Relaxed structures from a DFT study of a single Mo adatom on one layer of pseudomorphic Co on Rh(111)

They can include metastable forms and reference structures, such as a clean host or a free molecule. Learned potentials proposed many of the starting structures, and made any amorphous part.

A clean slab (Co16Rh48, net moment 26.7 μB), relaxed in r2SCAN+rVV10 with the first 32 atoms held:
64
Lattice="10.7147 0 0 5.3573 9.2792 0 0 0 22.1" pbc="T T F"
Rh 1.339 0.773 2
Rh 4.018 0.773 2
Rh 6.697 0.773 2
Rh 9.375 0.773 2
Rh 2.679 3.093 2
Rh 5.357 3.093 2
Rh 8.036 3.093 2
Rh 10.715 3.093 2
Rh 4.018 5.413 2
Rh 6.697 5.413 2
Rh 9.375 5.413 2
Rh 12.054 5.413 2
Rh 5.357 7.733 2
Rh 8.036 7.733 2
Rh 10.715 7.733 2
Rh 13.393 7.733 2
Rh 2.679 1.546 4.187
Rh 5.357 1.546 4.187
Rh 8.036 1.546 4.187
Rh 10.715 1.546 4.187
Rh 4.018 3.866 4.187
Rh 6.697 3.866 4.187
Rh 9.375 3.866 4.187
Rh 12.054 3.866 4.187
Rh 5.357 6.186 4.187
Rh 8.036 6.186 4.187
Rh 10.715 6.186 4.187
Rh 13.393 6.186 4.187
Rh 6.697 8.506 4.187
Rh 9.375 8.506 4.187
Rh 12.054 8.506 4.187
Rh 14.733 8.506 4.187
Rh 2.675 0.015 6.401
Rh 5.353 0.015 6.401
Rh 8.032 0.015 6.401
Rh 10.711 0.015 6.401
Rh 4.022 2.335 6.401
Rh 6.701 2.335 6.401
Rh 9.38 2.335 6.401
Rh 12.058 2.335 6.401
Rh 5.353 4.655 6.401
Rh 8.032 4.655 6.401
Rh 10.71 4.655 6.401
Rh 13.389 4.655 6.401
Rh 6.701 6.974 6.401
Rh 9.38 6.974 6.401
Rh 12.058 6.974 6.401
Rh 14.737 6.974 6.401
Co 1.374 0.814 8.406
Co 4.053 0.814 8.406
Co 6.732 0.814 8.406
Co 9.41 0.814 8.406
Co 2.644 3.134 8.406
Co 5.322 3.134 8.406
Co 8.001 3.134 8.406
Co 10.68 3.134 8.406
Co 4.053 5.454 8.406
Co 6.732 5.454 8.406
Co 9.41 5.454 8.406
Co 12.089 5.454 8.406
Co 5.322 7.773 8.406
Co 8.001 7.773 8.406
Co 10.68 7.773 8.406
Co 13.358 7.773 8.406

A clean slab (Co16Rh48, net moment 28.9 μB), relaxed in PBEsol with the first 32 atoms held:
64
Lattice="10.692 0 0 5.346 9.2596 0 0 0 22.0534" pbc="T T F"
Rh 1.337 0.773 1.996
Rh 4.01 0.773 1.996
Rh 6.683 0.773 1.996
Rh 9.355 0.773 1.996
Rh 2.673 3.087 1.996
Rh 5.346 3.087 1.996
Rh 8.019 3.087 1.996
Rh 10.692 3.087 1.996
Rh 4.01 5.402 1.996
Rh 6.683 5.402 1.996
Rh 9.355 5.402 1.996
Rh 12.028 5.402 1.996
Rh 5.346 7.717 1.996
Rh 8.019 7.717 1.996
Rh 10.692 7.717 1.996
Rh 13.365 7.717 1.996
Rh 2.673 1.544 4.178
Rh 5.346 1.544 4.178
Rh 8.019 1.544 4.178
Rh 10.692 1.544 4.178
Rh 4.01 3.859 4.178
Rh 6.683 3.859 4.178
Rh 9.355 3.859 4.178
Rh 12.028 3.859 4.178
Rh 5.346 6.174 4.178
Rh 8.019 6.174 4.178
Rh 10.692 6.174 4.178
Rh 13.365 6.174 4.178
Rh 6.683 8.489 4.178
Rh 9.356 8.489 4.178
Rh 12.028 8.489 4.178
Rh 14.702 8.489 4.178
Rh 0 0.001 6.374
Rh 2.673 0.001 6.374
Rh 5.346 0.001 6.374
Rh 8.019 0.001 6.374
Rh 1.337 2.316 6.374
Rh 4.01 2.316 6.374
Rh 6.683 2.316 6.374
Rh 9.356 2.316 6.374
Rh 2.673 4.631 6.374
Rh 5.346 4.631 6.374
Rh 8.019 4.631 6.374
Rh 10.692 4.631 6.374
Rh 4.01 6.946 6.374
Rh 6.683 6.946 6.374
Rh 9.355 6.946 6.374
Rh 12.028 6.946 6.374
Co 1.337 0.773 8.358
Co 4.01 0.773 8.358
Co 6.683 0.773 8.358
Co 9.355 0.773 8.358
Co 2.673 3.087 8.358
Co 5.346 3.087 8.358
Co 8.019 3.087 8.358
Co 10.692 3.087 8.358
Co 4.01 5.402 8.358
Co 6.683 5.402 8.358
Co 9.355 5.402 8.358
Co 12.028 5.402 8.358
Co 5.346 7.717 8.358
Co 8.019 7.717 8.358
Co 10.692 7.717 8.358
Co 13.365 7.717 8.358

A clean slab (Co16Rh48, net moment 28.4 μB), relaxed in RPBE with the first 32 atoms held:
64
Lattice="10.9002 0 0 5.4501 9.4399 0 0 0 22.4828" pbc="T T F"
Rh 1.363 0.786 2.035
Rh 4.088 0.786 2.035
Rh 6.813 0.786 2.035
Rh 9.538 0.786 2.035
Rh 2.725 3.146 2.035
Rh 5.45 3.146 2.035
Rh 8.175 3.146 2.035
Rh 10.9 3.146 2.035
Rh 4.088 5.506 2.035
Rh 6.813 5.506 2.035
Rh 9.538 5.506 2.035
Rh 12.263 5.506 2.035
Rh 5.45 7.866 2.035
Rh 8.175 7.866 2.035
Rh 10.9 7.866 2.035
Rh 13.625 7.866 2.035
Rh 2.725 1.573 4.26
Rh 5.45 1.573 4.26
Rh 8.175 1.573 4.26
Rh 10.9 1.573 4.26
Rh 4.088 3.933 4.26
Rh 6.813 3.933 4.26
Rh 9.538 3.933 4.26
Rh 12.263 3.933 4.26
Rh 5.45 6.293 4.26
Rh 8.175 6.293 4.26
Rh 10.9 6.293 4.26
Rh 13.625 6.293 4.26
Rh 6.813 8.653 4.26
Rh 9.538 8.653 4.26
Rh 12.263 8.653 4.26
Rh 14.988 8.653 4.26
Rh 0 0 6.507
Rh 2.725 0 6.507
Rh 5.45 0 6.507
Rh 8.175 0 6.507
Rh 1.363 2.36 6.507
Rh 4.088 2.36 6.507
Rh 6.813 2.36 6.507
Rh 9.538 2.36 6.507
Rh 2.725 4.72 6.507
Rh 5.45 4.72 6.507
Rh 8.175 4.72 6.507
Rh 10.9 4.72 6.507
Rh 4.088 7.08 6.507
Rh 6.813 7.08 6.507
Rh 9.538 7.08 6.507
Rh 12.263 7.08 6.507
Co 1.363 0.786 8.535
Co 4.088 0.786 8.535
Co 6.813 0.786 8.535
Co 9.538 0.786 8.535
Co 2.725 3.146 8.535
Co 5.45 3.146 8.535
Co 8.175 3.146 8.535
Co 10.9 3.146 8.535
Co 4.088 5.506 8.535
Co 6.813 5.506 8.535
Co 9.538 5.506 8.535
Co 12.263 5.506 8.535
Co 5.45 7.866 8.535
Co 8.175 7.866 8.535
Co 10.9 7.866 8.535
Co 13.625 7.866 8.535
